Relaxed point defects in Y2Ru2O7 (Fd-3m)

Each is one defect in a periodic cell, named by the atoms that it adds and removes. Nearby atoms may have rearranged, and its site needn't be the most stable one. Unless it was free, the lattice is the bulk crystal's, which may come from another functional.

One interstitial Si atom (O56Ru16SiY16, net moment 2 μB), relaxed in r2SCAN with the lattice free:
89
Lattice="-10.1758 -0.0255 0.0312 5.0439 -5.0721 10.1428 20.2891 0.1066 20.282" pbc="T T T"
Ru -2.551 -0.03 2.542
O -3.425 -1.251 3.845
O 0.847 -1.172 3.762
O -6.348 -1.248 3.856
Ru -2.577 -2.551 5.093
Ru -0.007 0.006 5.089
Y 2.552 -2.493 5.168
O -1.276 -1.294 5.948
O -3.839 -1.686 6.378
O 1.248 -0.847 6.37
O 3.804 -1.228 6.763
Ru -5.119 -2.557 7.639
Y -0.04 -2.552 7.631
Ru 2.525 0.024 7.627
O -3.856 -3.849 8.487
O -1.304 -4.23 8.866
O 3.777 -3.423 8.877
O -1.296 -1.27 8.93
O 1.652 -1.27 8.87
O 5.901 -1.252 8.855
O 1.241 -3.827 9.302
Y -2.58 -2.663 10.079
Ru 2.49 -2.538 10.146
Y 0.066 0.027 10.113
Ru 5.036 0.008 10.123
O 3.735 -1.251 10.992
O -0.909 -3.798 11.425
O 3.382 -3.828 11.416
O 6.312 -3.821 11.406
O 1.182 -1.668 11.41
O 6.269 -1.085 11.376
O 8.745 -1.281 11.864
Si 7.385 -0.614 12.485
Y -2.575 -5.08 12.708
Ru -0.018 -2.559 12.72
Y 4.944 -2.638 12.683
O 1.241 -3.801 13.547
O 6.764 -1.273 13.848
O 10.986 -1.215 13.932
O 3.741 -4.189 13.965
O 8.875 -3.417 13.965
O 3.803 -1.255 13.984
O 6.307 -3.761 14.388
Y 10.12 -5.041 15.231
Y 2.499 -2.519 15.244
Ru 7.6 -2.525 15.246
Y 15.168 0.071 15.304
O 8.841 -1.211 16.07
O 4.141 -3.79 16.48
O 8.467 -3.758 16.516
O 11.398 -3.753 16.486
O 6.3 -1.616 16.463
O 11.368 -0.788 16.455
O 13.904 -1.226 16.88
Ru 12.641 0.051 17.745
Y 2.502 -5.05 17.783
Ru 5.032 -2.496 17.762
Y 10.148 -2.484 17.78
Y 7.592 0.056 17.786
O 6.315 -3.779 18.636
O 13.921 -3.344 18.917
O 8.859 -4.133 19.041
O 8.858 -1.228 19.039
O 11.779 -1.225 19.022
O 16.067 -1.207 19.011
O 11.421 -3.816 19.443
Y 7.623 -2.501 20.345
Ru 12.708 -2.492 20.294
Y 10.118 0.043 20.319
Ru 15.211 0.07 20.289
O 13.891 -1.107 21.143
O 13.887 -3.652 21.358
O 11.342 -1.543 21.529
O 16.491 -0.795 21.55
O 9.253 -3.811 21.606
O 16.538 -3.746 21.558
O 19.025 -1.199 21.958
Ru 12.48 -3.476 22.676
Y 7.581 -5.029 22.862
Ru 20.286 -2.456 22.882
Y 15.281 -2.419 22.864
O 13.889 -3.886 24.085
O 11.171 -3.643 24.092
O 18.891 -3.311 24.064
O 16.441 -3.738 24.51
Ru 15.144 -4.985 25.337
O 18.596 -3.739 26.642
O 14.276 -3.742 26.663
O 21.533 -3.712 26.704
